Relaxed structures from a DFT study of hexafluorobutadiene adsorbed on amorphous Al2O3 with 7.2 OH per nm²

They can include metastable forms and reference structures, such as a clean host or a free molecule. Learned potentials proposed many of the starting structures, and made any amorphous part.

A slab (Al36C4F6H14O61), relaxed in r2SCAN+rVV10 with the first 52 atoms held:
121
Lattice="10.3634 0 0 -0.0736 10.699 0 0 0 33" pbc="T T F"
H 0.559 4.656 5
H 9.607 0.713 5.199
H 5.632 10.403 5.731
O 0.467 5.129 5.829
O 9.748 10.666 5.761
H 9.216 6.821 6.071
O 5.081 10.394 6.52
H 5.85 3.325 6.611
H 1.074 0.032 6.696
O 8.667 6.339 6.703
O 9.895 2.857 6.856
O 7.309 9.059 6.923
O 7.394 1.112 7.008
O 5.21 2.731 7.013
O 2.407 3.369 7.13
Al 9.449 4.684 7.081
Al 1.776 5.05 7.104
O 2.843 6.349 7.106
Al 8.641 10.293 7.097
O 1.708 0.529 7.281
Al 1.059 2.227 7.485
Al 5.694 1.061 7.626
O 7.882 4.029 7.639
O 9.609 8.793 7.656
Al 5.698 9.097 7.78
Al 8.473 2.212 7.85
Al 8.071 7.673 7.858
O 3.776 9.044 8.201
Al 3.864 3.176 8.336
O 0.419 4.942 8.326
O 9.387 0.712 8.424
Al 3.141 7.388 8.432
O 4.031 1.361 8.509
O 6.329 7.542 8.528
Al 2.936 10.63 8.5
O 5.972 10.427 8.972
Al 6.879 4.149 9.114
O 0.801 2.328 9.245
O 5.134 4.168 9.174
Al 10.305 8.272 9.16
O 1.593 7.613 9.329
O 9.011 7.104 9.36
O 7.605 2.534 9.503
O 2.728 4.054 9.619
Al 0.226 0.58 9.739
O 4.096 6.629 9.674
Al 0.954 4.024 9.782
O 1.936 10.629 9.955
O 7.274 5.504 10.122
Al 5.875 6.843 10.183
O 9.971 9.604 10.252
Al 4.009 4.947 10.604
Al 5.884 10.123 10.641
Al 8.893 5.934 10.7
O 10.055 4.547 10.952
Al 8.017 1.817 11.088
Al 1.99 7.266 11.084
O 9.743 1.324 11.218
O 6.372 8.45 11.19
O 4.386 10.538 11.498
O 6.882 0.56 11.573
O 2.48 5.649 11.575
O 5.232 5.974 11.621
O 0.268 7.418 11.661
Al 2.551 10.399 11.684
O 4.518 3.564 11.762
Al 10.098 9.12 11.897
O 2.731 8.536 12.063
O 7.641 3.123 12.183
O 2.311 1.428 12.319
O 8.614 5.925 12.511
O 0.879 10.224 12.534
Al 0.398 1.202 12.723
Al 3.496 2.587 12.828
Al 6.015 3.334 12.776
Al 9.671 4.358 12.809
Al 7.065 8.506 12.87
Al 5.354 0.236 13.037
O 8.817 8.613 12.958
O 0.306 2.917 13.328
Al 2.271 5.353 13.319
Al 5.128 6.145 13.326
O 5.074 1.913 13.499
O 0.549 5.508 13.536
Al 9.958 7.035 13.459
H 1.229 3.244 13.665
O 2.652 3.743 13.812
O 6.489 7.147 13.806
O 6.629 9.993 13.775
O 6.052 4.718 13.904
O 3.492 6.574 13.888
Al 2.845 8.339 13.933
O 3.929 9.956 13.907
O 9.407 0.924 13.952
Al 7.641 5.632 14.092
O 0.979 8.043 14.172
O 8.653 4.139 14.348
Al 8.036 10.653 14.661
Al 9.129 2.51 14.876
O 8.854 6.74 14.942
H 3.967 10.011 14.879
H 0.816 8.385 15.061
F 1.847 0.818 15.203
O 7.581 1.556 15.349
H 8.57 7.588 15.343
O 2.978 8.648 15.695
O 8.471 9.399 15.781
H 6.844 1.783 15.921
O 10.127 2.49 16.277
F 4.574 4.128 16.29
H 2.993 7.914 16.308
C 1.854 0.597 16.496
H 0.089 3.314 16.637
H 8.895 9.637 16.606
C 3.611 3.325 16.659
F 5.07 1.553 16.838
F 2.469 3.952 16.769
C 3.785 2.032 16.922
F 0.827 10.487 16.863
C 2.765 1.108 17.32
F 2.729 0.727 18.619

A slab (Al36C4F6H14O61), relaxed in r2SCAN+rVV10 with the first 52 atoms held:
121
Lattice="10.3634 0 0 -0.0736 10.699 0 0 0 33" pbc="T T F"
H 0.559 4.656 5
H 9.607 0.713 5.199
H 5.632 10.403 5.731
O 0.467 5.129 5.829
O 9.748 10.666 5.761
H 9.216 6.821 6.071
O 5.081 10.394 6.52
H 5.85 3.325 6.611
H 1.074 0.032 6.696
O 8.667 6.339 6.703
O 9.895 2.857 6.856
O 7.309 9.059 6.923
O 7.394 1.112 7.008
O 5.21 2.731 7.013
O 2.407 3.369 7.13
Al 9.449 4.684 7.081
Al 1.776 5.05 7.104
O 2.843 6.349 7.106
Al 8.641 10.293 7.097
O 1.708 0.529 7.281
Al 1.059 2.227 7.485
Al 5.694 1.061 7.626
O 7.882 4.029 7.639
O 9.609 8.793 7.656
Al 5.698 9.097 7.78
Al 8.473 2.212 7.85
Al 8.071 7.673 7.858
O 3.776 9.044 8.201
Al 3.864 3.176 8.336
O 0.419 4.942 8.326
O 9.387 0.712 8.424
Al 3.141 7.388 8.432
O 4.031 1.361 8.509
O 6.329 7.542 8.528
Al 2.936 10.63 8.5
O 5.972 10.427 8.972
Al 6.879 4.149 9.114
O 0.801 2.328 9.245
O 5.134 4.168 9.174
Al 10.305 8.272 9.16
O 1.593 7.613 9.329
O 9.011 7.104 9.36
O 7.605 2.534 9.503
O 2.728 4.054 9.619
Al 0.226 0.58 9.739
O 4.096 6.629 9.674
Al 0.954 4.024 9.782
O 1.936 10.629 9.955
O 7.274 5.504 10.122
Al 5.875 6.843 10.183
O 9.971 9.604 10.252
Al 4.009 4.947 10.604
Al 5.891 10.121 10.643
Al 8.889 5.94 10.712
O 10.048 4.548 10.952
Al 8.023 1.817 11.086
Al 1.986 7.264 11.082
O 9.747 1.324 11.214
O 6.374 8.447 11.199
O 4.391 10.53 11.503
O 6.887 0.56 11.577
O 2.474 5.644 11.563
O 5.234 5.97 11.615
O 0.258 7.414 11.654
Al 2.554 10.392 11.689
O 4.522 3.554 11.751
Al 10.095 9.119 11.897
O 2.731 8.53 12.065
O 7.658 3.125 12.185
O 2.312 1.423 12.331
O 8.598 5.926 12.53
O 0.878 10.222 12.536
Al 0.401 1.204 12.714
Al 3.503 2.586 12.824
Al 6.023 3.333 12.761
Al 9.64 4.359 12.81
Al 7.064 8.494 12.883
Al 5.351 0.232 13.043
O 8.815 8.625 12.965
O 0.298 2.92 13.325
Al 2.266 5.347 13.304
Al 5.13 6.139 13.314
O 5.082 1.912 13.498
O 0.548 5.504 13.529
Al 9.955 7.027 13.453
H 1.219 3.249 13.655
O 2.655 3.742 13.803
O 6.478 7.146 13.831
O 6.624 9.989 13.788
O 9.416 0.921 13.941
O 6.037 4.705 13.889
O 3.49 6.565 13.862
Al 2.849 8.329 13.94
O 3.891 9.982 13.911
Al 7.626 5.627 14.183
O 0.976 8.048 14.172
O 8.652 4.133 14.366
Al 8.05 10.651 14.651
Al 9.165 2.509 14.879
O 8.888 6.755 14.939
H 0.715 8.56 14.947
H 3.872 10.099 14.876
O 7.616 1.55 15.369
H 8.616 7.594 15.364
O 3.059 8.59 15.693
O 8.536 9.42 15.781
H 6.9 1.834 15.938
O 10.169 2.481 16.272
F 6.892 5.581 16.301
H 2.665 7.967 16.303
F 2.754 5.096 16.37
H 0.24 3.283 16.559
C 3.617 4.133 16.583
H 8.895 9.694 16.626
F 3.052 2.963 16.682
C 4.923 4.336 16.773
C 5.615 5.589 16.814
F 5.695 3.242 16.993
F 5.884 7.861 17.23
C 5.206 6.755 17.321
F 4.081 6.894 17.974

A slab (Al36C4F6H14O61), relaxed in r2SCAN+rVV10 with the first 52 atoms held:
121
Lattice="10.3634 0 0 -0.0736 10.699 0 0 0 33" pbc="T T F"
H 0.559 4.656 5
H 9.607 0.713 5.199
H 5.632 10.403 5.731
O 0.467 5.129 5.829
O 9.748 10.666 5.761
H 9.216 6.821 6.071
O 5.081 10.394 6.52
H 5.85 3.325 6.611
H 1.074 0.032 6.696
O 8.667 6.339 6.703
O 9.895 2.857 6.856
O 7.309 9.059 6.923
O 7.394 1.112 7.008
O 5.21 2.731 7.013
O 2.407 3.369 7.13
Al 9.449 4.684 7.081
Al 1.776 5.05 7.104
O 2.843 6.349 7.106
Al 8.641 10.293 7.097
O 1.708 0.529 7.281
Al 1.059 2.227 7.485
Al 5.694 1.061 7.626
O 7.882 4.029 7.639
O 9.609 8.793 7.656
Al 5.698 9.097 7.78
Al 8.473 2.212 7.85
Al 8.071 7.673 7.858
O 3.776 9.044 8.201
Al 3.864 3.176 8.336
O 0.419 4.942 8.326
O 9.387 0.712 8.424
Al 3.141 7.388 8.432
O 4.031 1.361 8.509
O 6.329 7.542 8.528
Al 2.936 10.63 8.5
O 5.972 10.427 8.972
Al 6.879 4.149 9.114
O 0.801 2.328 9.245
O 5.134 4.168 9.174
Al 10.305 8.272 9.16
O 1.593 7.613 9.329
O 9.011 7.104 9.36
O 7.605 2.534 9.503
O 2.728 4.054 9.619
Al 0.226 0.58 9.739
O 4.096 6.629 9.674
Al 0.954 4.024 9.782
O 1.936 10.629 9.955
O 7.274 5.504 10.122
Al 5.875 6.843 10.183
O 9.971 9.604 10.252
Al 4.009 4.947 10.604
Al 5.884 10.121 10.64
Al 8.892 5.934 10.7
O 10.056 4.548 10.953
Al 8.014 1.818 11.089
Al 1.991 7.266 11.085
O 9.743 1.326 11.216
O 6.372 8.45 11.19
O 4.385 10.539 11.495
O 6.882 0.558 11.573
O 2.48 5.648 11.576
O 5.234 5.972 11.621
O 0.271 7.422 11.666
Al 2.553 10.395 11.685
O 4.511 3.568 11.771
Al 10.096 9.123 11.896
O 2.736 8.533 12.063
O 7.628 3.119 12.182
O 2.308 1.426 12.324
O 8.615 5.931 12.509
O 0.882 10.222 12.529
Al 0.403 1.2 12.717
Al 3.489 2.588 12.832
Al 6.009 3.335 12.784
Al 9.679 4.368 12.809
Al 7.065 8.507 12.87
Al 5.351 0.236 13.036
O 8.817 8.618 12.961
O 0.301 2.915 13.34
Al 2.272 5.353 13.322
Al 5.13 6.144 13.325
O 5.065 1.911 13.503
O 0.551 5.514 13.538
Al 9.961 7.042 13.463
H 1.239 3.247 13.669
O 2.628 3.735 13.812
O 6.491 7.147 13.803
O 6.626 9.995 13.774
O 9.418 0.91 13.942
O 6.047 4.718 13.915
O 3.495 6.57 13.887
Al 2.851 8.337 13.935
O 3.92 9.96 13.901
Al 7.642 5.633 14.091
O 0.987 8.046 14.181
O 8.656 4.143 14.336
Al 8.04 10.651 14.655
Al 9.158 2.515 14.849
O 8.854 6.743 14.941
H 3.953 10.021 14.873
H 0.849 8.339 15.091
O 7.608 1.568 15.331
H 8.561 7.59 15.341
F 1.849 0.601 15.358
O 2.999 8.627 15.701
O 8.429 9.399 15.79
H 6.955 1.802 15.988
O 10.107 2.498 16.281
H 3.088 7.882 16.294
F 5.177 3.11 16.433
F 4.923 0.954 16.486
C 1.655 0.458 16.647
H 0.176 3.291 16.595
H 8.909 9.621 16.588
C 4.37 2.125 16.748
F 0.716 10.213 16.913
C 3.161 2.27 17.278
C 2.258 1.194 17.572
F 2.741 3.527 17.554
F 1.925 0.998 18.867

A slab (Al36C4F6H14O61), relaxed in r2SCAN+rVV10 with the first 52 atoms held:
121
Lattice="10.3634 0 0 -0.0736 10.699 0 0 0 33" pbc="T T F"
H 0.559 4.656 5
H 9.607 0.713 5.199
H 5.632 10.403 5.731
O 0.467 5.129 5.829
O 9.748 10.666 5.761
H 9.216 6.821 6.071
O 5.081 10.394 6.52
H 5.85 3.325 6.611
H 1.074 0.032 6.696
O 8.667 6.339 6.703
O 9.895 2.857 6.856
O 7.309 9.059 6.923
O 7.394 1.112 7.008
O 5.21 2.731 7.013
O 2.407 3.369 7.13
Al 9.449 4.684 7.081
Al 1.776 5.05 7.104
O 2.843 6.349 7.106
Al 8.641 10.293 7.097
O 1.708 0.529 7.281
Al 1.059 2.227 7.485
Al 5.694 1.061 7.626
O 7.882 4.029 7.639
O 9.609 8.793 7.656
Al 5.698 9.097 7.78
Al 8.473 2.212 7.85
Al 8.071 7.673 7.858
O 3.776 9.044 8.201
Al 3.864 3.176 8.336
O 0.419 4.942 8.326
O 9.387 0.712 8.424
Al 3.141 7.388 8.432
O 4.031 1.361 8.509
O 6.329 7.542 8.528
Al 2.936 10.63 8.5
O 5.972 10.427 8.972
Al 6.879 4.149 9.114
O 0.801 2.328 9.245
O 5.134 4.168 9.174
Al 10.305 8.272 9.16
O 1.593 7.613 9.329
O 9.011 7.104 9.36
O 7.605 2.534 9.503
O 2.728 4.054 9.619
Al 0.226 0.58 9.739
O 4.096 6.629 9.674
Al 0.954 4.024 9.782
O 1.936 10.629 9.955
O 7.274 5.504 10.122
Al 5.875 6.843 10.183
O 9.971 9.604 10.252
Al 4.009 4.947 10.604
Al 5.882 10.123 10.642
Al 8.891 5.933 10.7
O 10.059 4.547 10.957
Al 8.014 1.817 11.091
Al 1.991 7.27 11.085
O 9.745 1.331 11.213
O 6.37 8.451 11.192
O 4.384 10.539 11.504
O 6.884 0.553 11.578
O 2.479 5.651 11.571
O 5.235 5.972 11.621
O 0.273 7.427 11.669
Al 2.547 10.4 11.683
O 4.515 3.567 11.766
Al 10.095 9.127 11.898
O 2.734 8.538 12.066
O 7.623 3.121 12.18
O 2.302 1.433 12.299
O 8.617 5.932 12.509
O 0.878 10.228 12.534
Al 0.399 1.207 12.72
Al 3.488 2.584 12.816
Al 6.008 3.336 12.785
Al 9.681 4.367 12.813
Al 7.065 8.51 12.871
Al 5.35 0.233 13.044
O 8.816 8.619 12.961
Al 2.272 5.354 13.315
Al 5.13 6.144 13.325
O 0.303 2.916 13.361
O 5.062 1.911 13.502
O 0.553 5.516 13.54
Al 9.963 7.045 13.463
H 1.25 3.249 13.669
O 2.628 3.734 13.793
O 6.491 7.148 13.804
O 6.625 9.993 13.787
O 9.379 0.932 13.913
O 6.043 4.718 13.918
O 3.494 6.567 13.882
Al 2.85 8.338 13.936
O 3.918 9.959 13.916
Al 7.641 5.632 14.09
O 0.988 8.051 14.186
O 8.651 4.143 14.333
Al 8.041 10.657 14.659
Al 9.149 2.518 14.861
O 8.855 6.744 14.942
H 3.973 9.997 14.888
H 0.845 8.354 15.092
F 1.642 0.718 15.181
H 8.567 7.591 15.342
O 7.605 1.562 15.372
O 3.026 8.584 15.707
O 8.472 9.416 15.794
H 7.104 1.741 16.167
O 10.022 2.523 16.342
H 3.116 7.805 16.255
F 4.981 0.807 16.433
C 2.135 0.968 16.421
H 9.022 9.646 16.544
C 4.355 1.96 16.566
C 3.032 2.081 16.581
H 0.213 3.268 16.572
F 5.203 2.947 16.71
F 2.521 3.322 16.748
F 0.825 9.873 17.245
C 1.752 0.157 17.399
F 2.162 0.253 18.638
